Relaxed point defects in Hf3N4 (C2/m)

Each is one defect in a periodic cell, named by the atoms that it adds and removes. Nearby atoms may have rearranged, and its site needn't be the most stable one. Unless it was free, the lattice is the bulk crystal's, which may come from another functional.

One interstitial He atom (HeHf24N32), relaxed in r2SCAN with the lattice free:
57
Lattice="9.3418 0 4.9869 -10.5637 6.4031 0.5201 -10.5637 -6.4031 0.5201" pbc="T T T"
He -10.584 -3.202 0.55
N -1.846 -1.593 0.98
N -1.842 1.602 0.989
N -7.13 -3.202 1.252
N -7.127 -0.004 1.253
N -7.131 3.202 1.258
Hf -3.176 -3.202 1.419
Hf -3.173 0.005 1.415
Hf -3.169 3.202 1.414
N -12.406 -1.602 1.509
N -12.41 1.593 1.5
Hf -8.448 -4.809 1.687
Hf -8.448 -1.594 1.687
Hf -8.454 1.603 1.681
Hf -8.454 4.8 1.681
N -17.69 0.004 1.773
Hf -13.737 -0.005 1.936
N 0.776 0.002 2.121
N -4.51 -4.803 2.377
N -4.51 -1.6 2.377
N -4.508 1.6 2.376
N -4.508 4.803 2.376
Hf 4.652 -0.002 2.524
N -9.788 -0.002 2.641
N -9.79 3.202 2.636
N -9.772 -3.202 2.703
Hf -0.634 -1.601 2.768
Hf -0.626 1.601 2.799
Hf -5.912 -3.202 3.044
Hf -5.912 0.002 3.044
Hf -5.912 3.202 3.044
Hf -11.19 -1.601 3.32
Hf -11.198 1.601 3.288
N -2.052 -3.202 3.386
N -2.036 -0.002 3.447
N -2.034 3.202 3.452
N -7.314 -4.803 3.711
N -7.314 -1.6 3.711
N -7.316 1.6 3.712
N -7.316 4.803 3.712
N -12.6 0.002 3.967
Hf 1.915 3.202 4.149
Hf 1.909 -3.202 4.153
Hf 1.912 -0.005 4.152
N 5.866 0.004 4.315
Hf -3.377 -4.809 4.401
Hf -3.377 -1.594 4.401
Hf -3.37 1.603 4.407
Hf -3.37 4.8 4.407
N 0.582 -1.602 4.579
N 0.586 1.593 4.588
Hf -8.651 0.005 4.672
N -4.694 -3.202 4.835
N -4.697 -0.004 4.835
N -4.693 3.202 4.83
N -9.978 -1.593 5.108
N -9.982 1.602 5.099
